Relaxed crystal structures

B4C (Cm), relaxed in r2SCAN:
{"group": "Cm", "cell": {"a": 9.66, "b": 5.594, "c": 5.045, "beta": 127.44}, "sites": [["C", "2a", 0.994, 0, 0.6595], ["B", "2a", 0.0052, 0, 0.3443], ["B", "4b", 0.8338, 0.1609, 0.6488], ["B", "4b", 0.1656, 0.1625, 0.3323], ["B", "2a", 0.1905, 0, 0.058], ["B", "2a", 0.807, 0, 0.9224], ["B", "4b", 0.9395, 0.2543, 0.0703], ["B", "4b", 0.0577, 0.2567, 0.9111], ["C", "2a", 0.3728, 0, 0.1237], ["C", "2a", 0.6176, 0, 0.8355], ["B", "2a", 0.4965, 0, 0.4785]]}

Mg2TiC2 (P-3m1), relaxed in r2SCAN:
{"group": "P-3m1", "cell": {"a": 3.253, "c": 7.389}, "sites": [["Ti", "1a", 0, 0, 0], ["Mg", "2d", "1/3", "2/3", 0.6944], ["C", "2d", "1/3", "2/3", 0.1572]]}

MgAl2C2 (P63/mmc), relaxed in r2SCAN:
{"group": "P6_3/mmc", "cell": {"a": 3.518, "c": 11.431}, "sites": [["Al", "4f", "1/3", "2/3", 0.0852], ["Mg", "2b", 0, 0, 0.25], ["C", "2a", 0, 0, 0], ["C", "2c", "1/3", "2/3", 0.25]]}

GaAl2BC (P63/mmc), relaxed in r2SCAN:
{"group": "P6_3/mmc", "cell": {"a": 3.494, "c": 11.66}, "sites": [["Al", "4f", "1/3", "2/3", 0.0748], ["Ga", "2b", 0, 0, 0.25], ["B", "2a", 0, 0, 0], ["C", "2c", "1/3", "2/3", 0.25]]}

Al2B2C (P63/mmc), relaxed in r2SCAN:
{"group": "P6_3/mmc", "cell": {"a": 3.018, "c": 11.43}, "sites": [["Al", "4f", "1/3", "2/3", 0.0941], ["C", "2a", 0, 0, 0], ["B", "2b", 0, 0, 0.25], ["B", "2d", "1/3", "2/3", 0.75]]}

ScAl2BC (P63/mmc), relaxed in r2SCAN:
{"group": "P6_3/mmc", "cell": {"a": 3.745, "c": 11.133}, "sites": [["Al", "4f", "1/3", "2/3", 0.0746], ["Sc", "2b", 0, 0, 0.25], ["B", "2a", 0, 0, 0], ["C", "2c", "1/3", "2/3", 0.25]]}
